Relaxed surfaces of Co3S2Bi2 (I213)

Miller indices refer to the conventional cell with roughly a = 8.0 Å. A slab's termination, or an adsorbate's site, needn't be the most stable one. Unless it was free, the lattice is the bulk crystal's, which may come from another functional.

A (110) slab (16 Bi, 24 Co and 16 S atoms, net moment 9.3 μB), relaxed in RPBE with the first 39 atoms held:
56
Lattice="7.0537 0 0 -2.3512 13.3005 0 0 0 25.9786" pbc="T T F"
Co 2.837 4.566 6.642
S 1.203 3.307 7.114
S 3.518 0.039 7.203
S -1.158 6.712 7.198
S 3.564 9.994 7.159
Bi 4.971 3.242 7.44
Bi -0.019 9.97 7.478
Bi 2.323 6.919 7.611
Bi 4.63 13.271 7.621
Co 0.238 5.142 7.682
Co 2.514 11.745 7.725
Co 4.645 5.645 8.643
Co 4.793 10.815 8.755
Co 0.054 12.322 8.791
Co 2.348 4.113 8.9
Co 4.559 0.73 9.035
Co -0.143 7.38 9.035
Co 4.559 3.224 10.124
Co -0.143 9.874 10.124
Bi 2.374 1.663 10.299
S 6.055 1.663 10.299
Bi -0.007 4.998 10.281
S 1.353 8.313 10.299
Bi 4.725 8.313 10.299
Bi 2.344 11.648 10.281
S 3.468 5.071 10.444
S -1.235 11.721 10.444
Co 4.559 1.034 11.739
Co -0.143 7.684 11.739
S 1.117 3.409 13.034
S 3.468 10.059 13.034
Bi 7.046 0.011 13.197
Bi 4.695 3.304 13.179
S 5.819 6.483 13.179
Bi 2.344 6.661 13.197
Bi -0.007 9.954 13.179
S 1.117 13.134 13.179
Co 2.494 1.764 13.354
Co 4.846 8.414 13.354
Co 4.86 0.908 14.469
Co 0.112 7.581 14.479
Co 2.409 4.146 14.579
Co 2.489 9.018 14.707
Co 4.667 10.74 14.7
Co 0.199 2.46 14.817
Co 2.098 6.48 15.794
Co 4.566 13.159 15.765
Bi -0.184 5.081 15.871
Bi 2.384 11.687 15.855
Bi 4.766 8.379 16.004
Bi 2.346 1.347 16.051
S 5.849 1.649 16.298
S 1.138 8.341 16.282
S -1.209 11.553 16.326
S 3.559 5.021 16.354
Co 1.872 3.836 16.833

A (110) slab with O added as an adsorbate (16 Bi, 24 Co, 1 O and 16 S atoms, net moment 7.3 μB), relaxed in RPBE with the first 39 atoms held:
57
Lattice="7.0537 0 0 -2.3512 13.3005 0 0 0 25.9786" pbc="T T F"
Co 1.869 3.839 6.639
S 3.559 5.019 7.122
S -1.227 11.566 7.146
S 5.83 1.66 7.194
S 1.135 8.339 7.209
Bi 2.341 1.352 7.43
Bi 4.764 8.379 7.479
Bi -0.182 5.083 7.616
Bi 2.371 11.69 7.639
Co 2.101 6.479 7.684
Co 4.545 13.167 7.718
Co 0.197 2.46 8.664
Co 2.493 9.021 8.771
Co 4.662 10.743 8.776
Co 2.405 4.141 8.894
Co 4.846 0.933 9.035
Co 0.143 7.583 9.035
Co 2.494 1.764 10.124
Co 4.846 8.414 10.124
Bi 7.046 0.011 10.281
Bi 4.695 3.304 10.299
S 5.819 6.483 10.299
Bi 2.344 6.661 10.281
Bi -0.007 9.954 10.299
S 1.117 13.134 10.299
S 1.117 3.409 10.444
S 3.468 10.059 10.444
Co 4.559 1.034 11.739
Co -0.143 7.684 11.739
S 3.468 5.071 13.034
S -1.235 11.721 13.034
Bi 2.374 1.663 13.179
S 6.055 1.663 13.179
Bi -0.007 4.998 13.197
S 1.353 8.313 13.179
Bi 4.725 8.313 13.179
Bi 2.344 11.648 13.197
Co 4.559 3.224 13.354
Co -0.143 9.874 13.354
Co 4.584 0.717 14.467
Co -0.149 7.404 14.451
Co 2.43 4.184 14.69
Co 4.819 5.613 14.67
Co 4.798 10.808 14.73
Co 0.06 12.301 14.697
Co 0.203 5.127 15.771
Co 2.499 11.718 15.755
Bi 4.619 13.255 15.878
Bi 2.448 6.618 15.999
Bi 0.005 9.922 16.001
S 1.061 3.164 16.08
Bi 4.642 3.354 16.121
S 3.517 0.026 16.281
S -1.17 6.699 16.254
S 3.582 10 16.328
Co 2.334 4.36 17.299
O 2.797 4.634 18.826

A (110) slab with O added as an adsorbate (16 Bi, 24 Co, 1 O and 16 S atoms, net moment 7.6 μB), relaxed in RPBE with the first 39 atoms held:
57
Lattice="7.0537 0 0 -2.3512 13.3005 0 0 0 25.9786" pbc="T T F"
Co 2.837 4.566 6.642
S 1.203 3.307 7.114
S 3.518 0.039 7.203
S -1.158 6.712 7.198
S 3.564 9.994 7.159
Bi 4.971 3.242 7.44
Bi -0.019 9.97 7.478
Bi 2.323 6.919 7.611
Bi 4.63 13.271 7.621
Co 0.238 5.142 7.682
Co 2.514 11.745 7.725
Co 4.645 5.645 8.643
Co 4.793 10.815 8.755
Co 0.054 12.322 8.791
Co 2.348 4.113 8.9
Co 4.559 0.73 9.035
Co -0.143 7.38 9.035
Co 4.559 3.224 10.124
Co -0.143 9.874 10.124
Bi 2.374 1.663 10.299
S 6.055 1.663 10.299
Bi -0.007 4.998 10.281
S 1.353 8.313 10.299
Bi 4.725 8.313 10.299
Bi 2.344 11.648 10.281
S 3.468 5.071 10.444
S -1.235 11.721 10.444
Co 4.559 1.034 11.739
Co -0.143 7.684 11.739
S 1.117 3.409 13.034
S 3.468 10.059 13.034
Bi 7.046 0.011 13.197
Bi 4.695 3.304 13.179
S 5.819 6.483 13.179
Bi 2.344 6.661 13.197
Bi -0.007 9.954 13.179
S 1.117 13.134 13.179
Co 2.494 1.764 13.354
Co 4.846 8.414 13.354
Co 4.845 0.908 14.455
Co 0.128 7.601 14.457
Co 0.138 2.338 14.665
Co 2.318 4.073 14.687
Co 2.483 9.023 14.69
Co 4.646 10.719 14.733
Co 2.171 6.511 15.762
Co 4.543 13.171 15.764
Bi 2.363 11.701 15.863
Bi 0.07 4.858 16.044
Bi 4.76 8.346 16.005
Bi 2.329 1.662 16.109
S 3.732 5.043 16.068
S 5.842 1.674 16.263
S 1.139 8.321 16.27
S -1.205 11.598 16.295
Co 2.239 4.161 17.295
O 1.893 3.806 18.836

A (110) slab with O added as an adsorbate (16 Bi, 24 Co, 1 O and 16 S atoms, net moment 9.3 μB), relaxed in RPBE with the first 39 atoms held:
57
Lattice="7.0537 0 0 -2.3512 13.3005 0 0 0 25.9786" pbc="T T F"
Co 1.869 3.839 6.639
S 3.559 5.019 7.122
S -1.227 11.566 7.146
S 5.83 1.66 7.194
S 1.135 8.339 7.209
Bi 2.341 1.352 7.43
Bi 4.764 8.379 7.479
Bi -0.182 5.083 7.616
Bi 2.371 11.69 7.639
Co 2.101 6.479 7.684
Co 4.545 13.167 7.718
Co 0.197 2.46 8.664
Co 2.493 9.021 8.771
Co 4.662 10.743 8.776
Co 2.405 4.141 8.894
Co 4.846 0.933 9.035
Co 0.143 7.583 9.035
Co 2.494 1.764 10.124
Co 4.846 8.414 10.124
Bi 7.046 0.011 10.281
Bi 4.695 3.304 10.299
S 5.819 6.483 10.299
Bi 2.344 6.661 10.281
Bi -0.007 9.954 10.299
S 1.117 13.134 10.299
S 1.117 3.409 10.444
S 3.468 10.059 10.444
Co 4.559 1.034 11.739
Co -0.143 7.684 11.739
S 3.468 5.071 13.034
S -1.235 11.721 13.034
Bi 2.374 1.663 13.179
S 6.055 1.663 13.179
Bi -0.007 4.998 13.197
S 1.353 8.313 13.179
Bi 4.725 8.313 13.179
Bi 2.344 11.648 13.197
Co 4.559 3.224 13.354
Co -0.143 9.874 13.354
Co 4.583 0.685 14.441
Co -0.141 7.408 14.458
Co 2.447 4.177 14.716
Co 4.818 5.64 14.66
Co 4.794 10.809 14.728
Co 0.059 12.311 14.691
Co 0.184 5.153 15.777
Co 2.49 11.714 15.76
Bi 4.608 13.258 15.872
Bi 2.4 6.669 15.965
Bi 0.005 9.938 16.002
S 1.006 3.188 16.117
Bi 4.825 3.446 16.237
S 3.524 0.043 16.268
S -1.188 6.729 16.252
S 3.582 10 16.332
Co 2.38 4.377 17.242
O 3.835 4.423 18.136

A (110) slab with CO added as an adsorbate (16 Bi, 1 C, 24 Co, 1 O and 16 S atoms, net moment 8.1 μB), relaxed in RPBE with the first 39 atoms held:
58
Lattice="7.0537 0 0 -2.3512 13.3005 0 0 0 25.9786" pbc="T T F"
Co 2.837 4.566 6.642
S 1.203 3.307 7.114
S 3.518 0.039 7.203
S -1.158 6.712 7.198
S 3.564 9.994 7.159
Bi 4.971 3.242 7.44
Bi -0.019 9.97 7.478
Bi 2.323 6.919 7.611
Bi 4.63 13.271 7.621
Co 0.238 5.142 7.682
Co 2.514 11.745 7.725
Co 4.645 5.645 8.643
Co 4.793 10.815 8.755
Co 0.054 12.322 8.791
Co 2.348 4.113 8.9
Co 4.559 0.73 9.035
Co -0.143 7.38 9.035
Co 4.559 3.224 10.124
Co -0.143 9.874 10.124
Bi 2.374 1.663 10.299
S 6.055 1.663 10.299
Bi -0.007 4.998 10.281
S 1.353 8.313 10.299
Bi 4.725 8.313 10.299
Bi 2.344 11.648 10.281
S 3.468 5.071 10.444
S -1.235 11.721 10.444
Co 4.559 1.034 11.739
Co -0.143 7.684 11.739
S 1.117 3.409 13.034
S 3.468 10.059 13.034
Bi 7.046 0.011 13.197
Bi 4.695 3.304 13.179
S 5.819 6.483 13.179
Bi 2.344 6.661 13.197
Bi -0.007 9.954 13.179
S 1.117 13.134 13.179
Co 2.494 1.764 13.354
Co 4.846 8.414 13.354
Co 4.855 0.906 14.461
Co 0.123 7.59 14.474
Co 2.364 4.117 14.639
Co 0.165 2.389 14.742
Co 2.492 9.014 14.7
Co 4.65 10.726 14.723
Co 2.153 6.508 15.761
Co 4.564 13.162 15.765
Bi -0.043 4.974 15.943
Bi 2.37 11.697 15.857
Bi 4.764 8.344 16.003
Bi 2.352 1.517 16.086
S 3.649 5.03 16.211
S 5.838 1.649 16.284
S 1.15 8.332 16.28
S -1.21 11.564 16.322
Co 2.028 3.955 17.084
C 1.696 3.743 18.793
O 1.52 3.633 19.939

A (110) slab with CO added as an adsorbate (16 Bi, 1 C, 24 Co, 1 O and 16 S atoms, net moment 8.5 μB), relaxed in RPBE with the first 39 atoms held:
58
Lattice="7.0537 0 0 -2.3512 13.3005 0 0 0 25.9786" pbc="T T F"
Co 1.869 3.839 6.639
S 3.559 5.019 7.122
S -1.227 11.566 7.146
S 5.83 1.66 7.194
S 1.135 8.339 7.209
Bi 2.341 1.352 7.43
Bi 4.764 8.379 7.479
Bi -0.182 5.083 7.616
Bi 2.371 11.69 7.639
Co 2.101 6.479 7.684
Co 4.545 13.167 7.718
Co 0.197 2.46 8.664
Co 2.493 9.021 8.771
Co 4.662 10.743 8.776
Co 2.405 4.141 8.894
Co 4.846 0.933 9.035
Co 0.143 7.583 9.035
Co 2.494 1.764 10.124
Co 4.846 8.414 10.124
Bi 7.046 0.011 10.281
Bi 4.695 3.304 10.299
S 5.819 6.483 10.299
Bi 2.344 6.661 10.281
Bi -0.007 9.954 10.299
S 1.117 13.134 10.299
S 1.117 3.409 10.444
S 3.468 10.059 10.444
Co 4.559 1.034 11.739
Co -0.143 7.684 11.739
S 3.468 5.071 13.034
S -1.235 11.721 13.034
Bi 2.374 1.663 13.179
S 6.055 1.663 13.179
Bi -0.007 4.998 13.197
S 1.353 8.313 13.179
Bi 4.725 8.313 13.179
Bi 2.344 11.648 13.197
Co 4.559 3.224 13.354
Co -0.143 9.874 13.354
Co 4.587 0.717 14.471
Co -0.145 7.39 14.458
Co 2.391 4.15 14.644
Co 4.757 5.631 14.742
Co 4.803 10.813 14.732
Co 0.062 12.31 14.691
Co 0.206 5.114 15.767
Co 2.514 11.721 15.754
Bi 2.393 6.72 15.943
Bi 4.63 13.27 15.876
Bi 0.001 9.94 16.001
Bi 4.8 3.284 16.086
S 1.13 3.206 16.21
S 3.523 0.017 16.284
S -1.146 6.698 16.278
S 3.582 9.988 16.32
Co 2.636 4.432 17.095
C 2.983 4.726 18.789
O 3.176 4.892 19.926

A (110) slab (16 Bi, 24 Co and 16 S atoms, net moment 9.4 μB), relaxed in RPBE with the first 39 atoms held:
56
Lattice="7.0537 0 0 -2.3512 13.3005 0 0 0 25.9786" pbc="T T F"
Co 1.869 3.839 6.639
S 3.559 5.019 7.122
S -1.227 11.566 7.146
S 5.83 1.66 7.194
S 1.135 8.339 7.209
Bi 2.341 1.352 7.43
Bi 4.764 8.379 7.479
Bi -0.182 5.083 7.616
Bi 2.371 11.69 7.639
Co 2.101 6.479 7.684
Co 4.545 13.167 7.718
Co 0.197 2.46 8.664
Co 2.493 9.021 8.771
Co 4.662 10.743 8.776
Co 2.405 4.141 8.894
Co 4.846 0.933 9.035
Co 0.143 7.583 9.035
Co 2.494 1.764 10.124
Co 4.846 8.414 10.124
Bi 7.046 0.011 10.281
Bi 4.695 3.304 10.299
S 5.819 6.483 10.299
Bi 2.344 6.661 10.281
Bi -0.007 9.954 10.299
S 1.117 13.134 10.299
S 1.117 3.409 10.444
S 3.468 10.059 10.444
Co 4.559 1.034 11.739
Co -0.143 7.684 11.739
S 3.468 5.071 13.034
S -1.235 11.721 13.034
Bi 2.374 1.663 13.179
S 6.055 1.663 13.179
Bi -0.007 4.998 13.197
S 1.353 8.313 13.179
Bi 4.725 8.313 13.179
Bi 2.344 11.648 13.197
Co 4.559 3.224 13.354
Co -0.143 9.874 13.354
Co 4.592 0.72 14.476
Co -0.133 7.385 14.472
Co 2.352 4.107 14.581
Co 4.791 10.807 14.72
Co 0.054 12.324 14.691
Co 4.672 5.649 14.822
Co 0.242 5.132 15.799
Co 2.516 11.724 15.755
Bi 2.329 6.907 15.87
Bi 4.633 13.255 15.878
Bi 4.97 3.24 16.038
Bi -0.017 9.967 16.003
S 3.527 0.019 16.29
S -1.152 6.7 16.294
S 3.565 9.969 16.313
S 1.201 3.292 16.363
Co 2.828 4.554 16.838
